Relaxed surfaces of BiReNbO6 (P21)

Miller indices refer to the conventional cell with roughly a = 5.5 Å, b = 5.5 Å, c = 8.2 Å, beta = 89.8°. A slab's termination, or an adsorbate's site, needn't be the most stable one. Unless it was free, the lattice is the bulk crystal's, which may come from another functional.

A (001) slab (8 Bi, 8 Nb, 48 O and 8 Re atoms), relaxed in r2SCAN with the first 32 atoms held:
72
Lattice="5.5032 0 0 0 10.9491 0 0 0 29.4228" pbc="T T F"
Nb 0.305 1.253 13.268
Nb 0.305 6.728 13.268
O 4.669 5.22 13.365
O 4.669 10.694 13.365
O 1.95 0.167 13.46
Re 3.09 4.026 13.511
O 1.95 5.642 13.46
Re 3.09 9.501 13.511
O 4.35 2.49 13.936
O 4.35 7.965 13.936
O 1.595 2.762 13.971
O 1.595 8.236 13.971
Bi 2.763 1.292 15.452
O 3.243 4.406 15.511
Bi 2.763 6.767 15.452
O 3.243 9.88 15.511
O 0.492 0.87 15.615
O 0.492 6.345 15.615
Bi 0.011 3.984 15.675
Bi 0.011 9.459 15.675
O 4.347 2.515 17.155
O 1.599 2.786 17.19
O 4.347 7.989 17.155
O 1.599 8.26 17.19
Re 0.339 1.25 17.615
Re 0.339 6.725 17.615
O 4.701 5.109 17.667
O 4.701 10.584 17.667
O 1.917 0.057 17.761
O 1.917 5.531 17.761
Nb 3.057 4.023 17.858
Nb 3.057 9.498 17.858
Bi 2.243 5.856 6.269
O 3.231 4.4 7.514
O 0.529 0.795 7.602
Bi 5.423 4.074 7.605
O 0.541 6.203 7.63
O 3.336 10.035 7.59
Bi 2.802 1.205 7.714
Bi 5.442 9.531 7.723
O 4.237 2.38 9.124
O 1.516 2.901 9.092
O 4.349 8.007 9.15
O 1.505 8.397 9.265
O 2.165 0.29 9.607
Re 0.355 1.28 9.575
O 4.78 5.07 9.63
Re 0.386 6.749 9.573
O 4.917 10.495 9.646
Nb 3.032 4.127 9.8
Nb 3.071 9.389 9.757
O 1.925 5.594 9.866
O 0.293 1.597 11.491
O 0.25 7.078 11.491
O 3.043 3.729 11.591
O 3.026 9.219 11.574
O 0.257 1.544 19.537
O 0.218 7.009 19.532
O 3.19 3.69 19.68
O 2.878 9.144 19.672
Nb 0.806 1.103 21.237
Nb 5.211 6.573 21.244
O 0.911 10.206 21.324
O 2.482 1.773 21.421
O 5.132 4.726 21.352
O 3.531 7.228 21.445
Re 3.761 3.294 21.467
Re 2.273 8.768 21.458
O 5.01 2.095 22.23
O 1.007 7.586 22.216
O 3.166 9.611 22.645
O 2.87 4.137 22.656

A (001) slab (8 Bi, 8 Nb, 48 O and 8 Re atoms), relaxed in r2SCAN with the first 32 atoms held:
72
Lattice="5.5032 0 0 0 10.9491 0 0 0 29.4228" pbc="T T F"
Nb 0.305 1.253 13.268
Nb 0.305 6.728 13.268
O 4.669 5.22 13.365
O 4.669 10.694 13.365
O 1.95 0.167 13.46
Re 3.09 4.026 13.511
O 1.95 5.642 13.46
Re 3.09 9.501 13.511
O 4.35 2.49 13.936
O 4.35 7.965 13.936
O 1.595 2.762 13.971
O 1.595 8.236 13.971
Bi 2.763 1.292 15.452
O 3.243 4.406 15.511
Bi 2.763 6.767 15.452
O 3.243 9.88 15.511
O 0.492 0.87 15.615
O 0.492 6.345 15.615
Bi 0.011 3.984 15.675
Bi 0.011 9.459 15.675
O 4.347 2.515 17.155
O 1.599 2.786 17.19
O 4.347 7.989 17.155
O 1.599 8.26 17.19
Re 0.339 1.25 17.615
Re 0.339 6.725 17.615
O 4.701 5.109 17.667
O 4.701 10.584 17.667
O 1.917 0.057 17.761
O 1.917 5.531 17.761
Nb 3.057 4.023 17.858
Nb 3.057 9.498 17.858
Bi 2.24 5.85 6.267
O 3.23 4.394 7.511
O 0.53 0.791 7.601
Bi 5.421 4.066 7.603
O 0.538 6.194 7.628
O 3.335 10.03 7.587
Bi 2.802 1.199 7.714
Bi 5.441 9.528 7.721
O 4.237 2.375 9.125
O 1.518 2.896 9.095
O 4.349 8.003 9.148
O 1.503 8.393 9.263
O 2.165 0.283 9.607
Re 0.355 1.275 9.575
O 4.781 5.063 9.628
Re 0.384 6.744 9.571
O 4.916 10.491 9.644
Nb 3.03 4.123 9.8
Nb 3.069 9.384 9.758
O 1.926 5.591 9.864
O 0.293 1.595 11.489
O 0.249 7.075 11.489
O 3.043 3.727 11.59
O 3.025 9.217 11.573
O 0.258 1.579 19.521
O 0.204 7.036 19.517
O 3.186 3.732 19.684
O 2.878 9.18 19.674
Nb 0.766 1.187 21.235
Nb 5.245 6.661 21.244
O 5.101 4.82 21.398
O 0.922 10.296 21.361
O 2.445 1.87 21.458
Re 3.639 3.448 21.534
O 3.57 7.342 21.49
Re 2.388 8.927 21.529
O 4.962 2.236 22.166
O 1.054 7.724 22.15
O 2.688 4.351 22.56
O 3.32 9.838 22.566

A (100) slab (4 Bi, 4 Nb, 24 O and 4 Re atoms, net moment 4 μB), relaxed in r2SCAN:
36
Lattice="5.5032 0 0 0 8.0617 0 0 0 25.5014" pbc="T T F"
O 0.822 6.668 7.231
O 4.492 1.718 7.26
Bi 2.088 0.298 7.993
O 0.231 3.909 8.32
Re 0.026 2.048 8.563
Nb 0.35 5.743 8.776
O 0.273 0.146 9.222
O 1.915 2.104 9.732
O 1.815 5.905 9.834
O 4.443 5.927 9.996
O 4.755 2.188 10.314
O 3.2 0.019 11.173
Nb 2.938 2.332 11.313
Re 3.025 6.076 11.352
Bi 5.405 0.239 11.485
O 2.954 4.132 11.543
O 1.538 1.885 12.604
O 1.563 6.437 12.669
O 4.315 1.793 12.833
O 4.29 6.345 12.898
O 0.202 4.098 13.959
Bi 2.653 7.991 14.017
Re 0.274 2.154 14.149
Nb 0.186 5.898 14.188
O 0.449 0.149 14.329
O 2.003 6.041 15.188
O 1.692 2.303 15.505
O 4.567 2.325 15.668
O 4.667 6.126 15.77
O 3.025 0.022 16.279
Nb 3.101 2.487 16.725
Re 2.778 6.182 16.938
O 2.982 4.32 17.181
Bi 4.84 7.932 17.509
O 1.74 6.512 18.241
O 3.574 1.562 18.27

A (101) slab (12 Bi, 12 Nb, 72 O and 12 Re atoms), relaxed in r2SCAN with the first 68 atoms held:
108
Lattice="5.5032 0 0 0 19.4339 0 0 0 30.9652" pbc="T T F"
O 1.599 6.564 11.726
O 1.599 16.281 11.726
O 1.95 2.008 11.816
O 1.95 11.725 11.816
O 4.347 6.384 11.932
O 4.347 16.101 11.932
Bi 2.763 4.288 11.995
Bi 2.763 14.005 11.995
O 4.669 1.694 12.114
O 4.669 11.411 12.114
O 3.029 9.106 12.346
O 3.029 18.823 12.346
O 0.492 4.189 12.436
O 0.492 13.906 12.436
Re 3.09 1.148 13.185
Re 0.339 6.06 13.238
Re 3.09 10.865 13.185
Re 0.339 15.777 13.238
O 3.243 3.019 13.987
O 3.243 12.736 13.987
O 0.278 7.819 14.077
O 0.278 17.536 14.077
O 1.917 5.514 14.31
O 1.917 15.231 14.31
Bi 0.011 2.92 14.428
Bi 0.011 12.637 14.428
O 1.595 0.824 14.491
O 1.595 10.541 14.491
O 4.701 5.2 14.607
O 4.701 14.917 14.607
O 4.35 0.644 14.697
O 4.35 10.361 14.697
Nb 0.305 9.116 15.35
Nb 0.305 18.833 15.35
Nb 3.057 4.753 15.615
Nb 3.057 14.47 15.615
O 1.599 3.508 16.268
O 1.599 13.225 16.268
O 1.95 8.668 16.358
O 1.95 18.385 16.358
Bi 2.763 1.232 16.537
O 4.347 3.327 16.474
Bi 2.763 10.949 16.537
O 4.347 13.044 16.474
O 4.669 8.354 16.656
O 4.669 18.071 16.656
O 3.029 6.05 16.888
O 3.029 15.767 16.888
O 0.492 1.132 16.978
O 0.492 10.849 16.978
Re 3.09 7.808 17.727
Re 3.09 17.525 17.727
Re 0.339 3.004 17.78
Re 0.339 12.721 17.78
O 3.243 9.68 18.529
O 3.243 19.397 18.529
O 0.278 4.762 18.619
O 0.278 14.479 18.619
O 1.917 2.458 18.851
O 1.917 12.175 18.851
O 1.595 7.485 19.033
Bi 0.011 9.58 18.97
O 1.595 17.202 19.033
Bi 0.011 19.297 18.97
O 4.701 2.144 19.149
O 4.701 11.861 19.149
O 4.35 7.304 19.239
O 4.35 17.021 19.239
O 5.495 8.816 7.59
O 5.495 18.532 7.59
O 0.89 6.563 9.102
Re 0.006 8.158 9.13
O 0.889 16.28 9.102
Re 0.005 17.875 9.13
O 3.857 7.248 9.401
O 3.857 16.965 9.401
O 0.316 2.144 9.547
O 0.316 11.861 9.547
Bi 0.371 4.57 10.022
Bi 0.37 14.287 10.023
O 1.509 8.977 10.155
O 1.509 18.694 10.155
O 4.622 9.254 10.463
O 4.622 18.971 10.463
Nb 0.482 1.022 10.88
Nb 0.482 10.739 10.88
Nb 3.063 7.731 11.132
Nb 3.063 17.448 11.132
Nb 0.311 6.138 19.833
Nb 0.312 15.855 19.833
Nb 3.234 3.13 20.085
Nb 3.234 12.847 20.085
O 1.871 4.614 20.502
O 1.871 14.332 20.502
O 4.261 4.892 20.811
O 4.261 14.608 20.81
Bi 3.122 9.299 20.943
Bi 3.122 19.016 20.943
O 3.068 2.007 21.418
O 3.068 11.724 21.418
O 1.105 6.62 21.564
O 1.106 16.337 21.564
Re 2.757 5.71 21.835
Re 2.757 15.428 21.835
O 3.641 7.305 21.863
O 3.642 17.022 21.864
O 2.743 5.053 23.376
O 2.743 14.77 23.375

A (010) slab (8 Bi, 8 Nb, 48 O and 8 Re atoms), relaxed in r2SCAN with the first 28 atoms held:
72
Lattice="8.0617 0 0 0.0673 10.9488 0 0 0 25.7897" pbc="T T F"
Bi 0.12 1.391 11.309
Bi 0.154 6.865 11.309
O 4.004 3.815 11.576
Re 2.078 4.112 11.637
Nb 5.792 4.136 11.603
O 4.037 9.29 11.576
Re 2.111 9.587 11.637
Nb 5.826 9.611 11.603
O 0.08 4.505 11.789
O 0.114 9.979 11.789
O 1.642 2.579 12.897
O 6.486 2.623 12.893
O 1.676 8.054 12.897
O 6.52 8.098 12.893
O 5.99 5.221 13.247
O 2.23 5.305 13.215
O 6.024 10.695 13.247
O 2.264 10.78 13.215
Bi 7.975 4.084 14.061
Bi 8.009 9.558 14.061
O 4.092 1.659 14.327
O 4.125 7.134 14.327
Nb 2.303 1.338 14.355
Re 6.018 1.362 14.388
Nb 2.337 6.813 14.355
Re 6.051 6.836 14.388
O 8.015 0.97 14.541
O 8.049 6.444 14.541
O 1.897 1.245 7.428
O 6.553 2.385 7.437
O 1.93 6.718 7.429
O 6.586 7.859 7.437
O 6.017 5.188 7.882
O 6.05 10.663 7.882
Bi 7.717 4.076 8.207
Bi 7.749 9.551 8.207
Re 6.109 1.355 8.849
Re 6.143 6.829 8.849
O 4.278 1.759 9.002
O 4.312 7.233 9.002
Nb 2.44 1.472 9.052
Nb 2.474 6.946 9.052
O 7.955 0.78 9.228
O 7.989 6.254 9.229
O 6.632 3.051 10.044
O 6.665 8.526 10.044
O 1.616 2.945 10.053
O 1.65 8.42 10.053
O 2.196 0.169 10.44
O 2.229 5.643 10.44
O 5.859 0.245 10.618
O 5.892 5.719 10.617
O 1.754 3.097 15.473
O 1.787 8.571 15.473
O 6.167 2.878 15.719
O 6.201 8.352 15.719
O 5.723 0.219 15.956
O 2.265 0.295 16.006
O 5.757 5.694 15.957
O 2.298 5.77 16.006
Nb 5.613 4.182 16.952
Nb 5.646 9.656 16.952
Re 2.097 3.869 17.098
Re 2.13 9.343 17.099
Bi 0.363 0.385 17.394
Bi 0.396 5.859 17.394
O 3.836 4.223 17.662
O 3.869 9.697 17.662
O 1.378 2.891 18.281
O 6.81 4.419 18.268
O 1.411 8.366 18.282
O 6.843 9.894 18.267
